Relaxed surfaces of InSb (F-43m)

Miller indices refer to the conventional cell with roughly a = 6.5 Å. A slab's termination, or an adsorbate's site, needn't be the most stable one. Unless it was free, the lattice is the bulk crystal's, which may come from another functional.

A (110) slab (4 In and 4 Sb atoms), relaxed in RPBE:
8
Lattice="4.7497 0 0 0 6.717 0 0 0 21.4645" pbc="T T F"
Sb 2.375 1.705 6.868
In 0 0.32 7.758
In 2.375 3.18 9.376
Sb 0 4.87 9.647
Sb 2.375 1.512 11.817
In 0 6.539 12.089
In 2.375 3.678 13.706
Sb 0 5.063 14.596

A (110) slab with H added as an adsorbate (1 H, 8 In and 8 Sb atoms), relaxed in RPBE with the first 8 atoms held:
17
Lattice="4.7497 6.717 0 -4.7497 6.717 0 0 0 21.4645" pbc="T T F"
Sb -2.375 8.422 5.618
Sb 2.375 8.422 5.618
In 0 0.32 6.508
In 0 7.037 6.508
In -2.375 9.897 8.126
In 2.375 9.897 8.126
Sb 0 4.87 8.397
Sb 0 11.587 8.397
Sb -2.39 8.141 10.566
Sb 2.402 8.152 10.571
In 0.009 6.549 10.765
In 0.003 13.151 10.904
In -2.13 10.072 12.647
In 2.115 10.07 12.667
Sb -0.004 4.588 12.956
Sb -0.011 11.747 13.511
H 0.01 5.636 14.327

A (110) slab with H added as an adsorbate (1 H, 8 In and 8 Sb atoms, net moment 0.5 μB), relaxed in RPBE with the first 8 atoms held:
17
Lattice="4.7497 6.717 0 -4.7497 6.717 0 0 0 21.4645" pbc="T T F"
Sb -2.375 8.422 5.618
Sb 2.375 8.422 5.618
In 0 0.32 6.508
In 0 7.037 6.508
In -2.375 9.897 8.126
In 2.375 9.897 8.126
Sb 0 4.87 8.397
Sb 0 11.587 8.397
Sb -2.39 8.243 10.579
Sb 2.377 8.342 10.604
In 0.036 6.56 10.822
In -0.058 13.239 10.85
In 2.436 3.693 12.48
In 2.195 9.944 13.033
Sb -0.083 4.915 13.165
Sb 0.003 11.841 13.369
H 2.3 8.819 14.389

A (110) slab with H added as an adsorbate (1 H, 8 In and 8 Sb atoms), relaxed in RPBE with the first 8 atoms held:
17
Lattice="4.7497 6.717 0 -4.7497 6.717 0 0 0 21.4645" pbc="T T F"
Sb -2.375 8.422 5.618
Sb 2.375 8.422 5.618
In 0 0.32 6.508
In 0 7.037 6.508
In -2.375 9.897 8.126
In 2.375 9.897 8.126
Sb 0 4.87 8.397
Sb 0 11.587 8.397
Sb -2.378 8.307 10.64
Sb 2.38 8.305 10.64
In -0.001 6.653 10.696
In 0.001 13.309 10.825
In -2.105 10.436 12.52
In 2.105 10.426 12.527
Sb -0.001 4.841 13.019
Sb 0.002 12.047 13.506
H 0 6.035 14.277

A (110) slab with H added as an adsorbate (1 H, 8 In and 8 Sb atoms), relaxed in RPBE with the first 8 atoms held:
17
Lattice="4.7497 6.717 0 -4.7497 6.717 0 0 0 21.4645" pbc="T T F"
Sb -2.375 8.422 5.618
Sb 2.375 8.422 5.618
In 0 0.32 6.508
In 0 7.037 6.508
In -2.375 9.897 8.126
In 2.375 9.897 8.126
Sb 0 4.87 8.397
Sb 0 11.587 8.397
Sb 2.345 8.184 10.56
Sb -2.404 8.25 10.572
In -0.078 6.534 10.802
In 0.005 13.239 10.835
In -2.493 3.636 12.383
In -1.991 10.082 12.834
H 0.914 4.146 13.312
Sb -0.481 5.338 13.43
Sb 0.151 11.928 13.433

A (110) slab with H added as an adsorbate (1 H, 8 In and 8 Sb atoms), relaxed in RPBE with the first 8 atoms held:
17
Lattice="4.7497 6.717 0 -4.7497 6.717 0 0 0 21.4645" pbc="T T F"
Sb -2.375 8.422 5.618
Sb 2.375 8.422 5.618
In 0 0.32 6.508
In 0 7.037 6.508
In -2.375 9.897 8.126
In 2.375 9.897 8.126
Sb 0 4.87 8.397
Sb 0 11.587 8.397
Sb 2.363 8.243 10.583
In 0.036 6.502 10.83
In -0.061 13.217 10.836
Sb -2.389 8.16 10.986
In -2.397 3.665 12.505
In 2.347 3.893 12.604
H -2.364 7.686 12.695
Sb -0.097 5.154 13.41
Sb 0.047 11.861 13.414

A (110) slab with H added as an adsorbate (1 H, 8 In and 8 Sb atoms, net moment 0.3 μB), relaxed in RPBE with the first 8 atoms held:
17
Lattice="4.7497 6.717 0 -4.7497 6.717 0 0 0 21.4645" pbc="T T F"
Sb -2.375 8.422 5.618
Sb 2.375 8.422 5.618
In 0 0.32 6.508
In 0 7.037 6.508
In -2.375 9.897 8.126
In 2.375 9.897 8.126
Sb 0 4.87 8.397
Sb 0 11.587 8.397
Sb 2.324 8.249 10.584
In -0.024 6.535 10.788
In -0.108 13.209 10.864
Sb -2.474 8.19 10.952
In -2.501 3.68 12.498
In 2.197 3.922 12.568
H -2.204 7.723 12.649
Sb -0.225 5.222 13.386
Sb -0.078 11.827 13.423

A (110) slab (8 In and 8 Sb atoms), relaxed in RPBE with the first 8 atoms held:
16
Lattice="4.7497 6.717 0 -4.7497 6.717 0 0 0 21.4645" pbc="T T F"
Sb -2.375 8.422 5.618
Sb 2.375 8.422 5.618
In 0 0.32 6.508
In 0 7.037 6.508
In -2.375 9.897 8.126
In 2.375 9.897 8.126
Sb 0 4.87 8.397
Sb 0 11.587 8.397
Sb -2.375 8.228 10.579
Sb 2.376 8.228 10.579
In 0 6.545 10.839
In 0 13.259 10.842
In -2.376 3.676 12.461
In 2.376 3.677 12.461
Sb 0 5.057 13.347
Sb 0.001 11.774 13.351
